Relaxed crystal structures

Y5CuTe4 (I4/m), relaxed in HSE06:
{"group": "I4/m", "cell": {"a": 9.611, "c": 6.094}, "sites": [["Y", "2a", 0, 0, 0], ["Y", "8h", 0.2283, 0.4043, 0], ["Cu", "2b", 0, 0, 0.5], ["Te", "8h", 0.0889, 0.6922, 0]]}

Y2CuTe (Cmcm), relaxed in HSE06:
{"group": "Cmcm", "cell": {"a": 4.083, "b": 22.764, "c": 4.402}, "sites": [["Y", "4c", 0, 0.0587, 0.25], ["Y", "4c", 0, 0.337, 0.25], ["Cu", "4c", 0, 0.4662, 0.25], ["Te", "4c", 0, 0.1956, 0.25]]}

YCuTe2 (P2/m), relaxed in HSE06:
{"group": "P2/m", "cell": {"a": 6.946, "b": 4.341, "c": 7.508, "beta": 90.72}, "sites": [["Y", "1a", 0, 0, 0], ["Y", "1f", 0, 0.5, 0.5], ["Cu", "2m", 0.3598, 0, 0.3391], ["Te", "2m", 0.2565, 0, 0.6737], ["Te", "2n", 0.2599, 0.5, 0.1648]]}

Y4CuTe3 (Cmmm), relaxed in HSE06:
{"group": "Cmmm", "cell": {"a": 8.843, "b": 12.148, "c": 4.153}, "sites": [["Y", "4g", 0.2753, 0, 0], ["Y", "4j", 0, 0.2629, 0.5], ["Cu", "2c", 0.5, 0, 0.5], ["Te", "2d", 0, 0, 0.5], ["Te", "4e", 0.25, 0.25, 0]]}

YCuAsO (P4/nmm), relaxed in HSE06:
{"group": "P4/nmm", "origin": 2, "cell": {"a": 3.826, "c": 9.013}, "sites": [["Y", "2c", 0.25, 0.25, 0.3763], ["Cu", "2a", 0.75, 0.25, 0], ["As", "2c", 0.25, 0.25, 0.8283], ["O", "2b", 0.75, 0.25, 0.5]]}

YCu2Te3 (C2/m), relaxed in HSE06:
{"group": "C2/m", "cell": {"a": 21.684, "b": 4.075, "c": 7.624, "beta": 100.1}, "sites": [["Y", "4i", 0.153, 0, 0.0283], ["Cu", "4i", 0.2111, 0, 0.4189], ["Cu", "4i", 0.4514, 0, 0.8554], ["Te", "4i", 0.0895, 0, 0.3512], ["Te", "4i", 0.2495, 0, 0.7629], ["Te", "4i", 0.4296, 0, 0.1819]]}

SrYCuTe3 (Cmcm), relaxed in HSE06:
{"group": "Cmcm", "cell": {"a": 4.352, "b": 14.55, "c": 11.351}, "sites": [["Sr", "4c", 0, 0.2446, 0.25], ["Y", "4a", 0, 0, 0], ["Cu", "4c", 0, 0.5275, 0.25], ["Te", "4c", 0, 0.9198, 0.25], ["Te", "8f", 0, 0.3604, 0.5655]]}

Y7Cu2Te2 (Imm2), relaxed in HSE06:
{"group": "Imm2", "cell": {"a": 3.983, "b": 15.537, "c": 9.739}, "sites": [["Y", "2a", 0, 0, 0], ["Y", "4d", 0, 0.1261, 0.411], ["Y", "4d", 0, 0.3132, 0.615], ["Y", "4d", 0, 0.3587, 0.2591], ["Cu", "4d", 0, 0.2383, 0.9193], ["Te", "2a", 0, 0, 0.6604], ["Te", "2b", 0, 0.5, 0.7571]]}
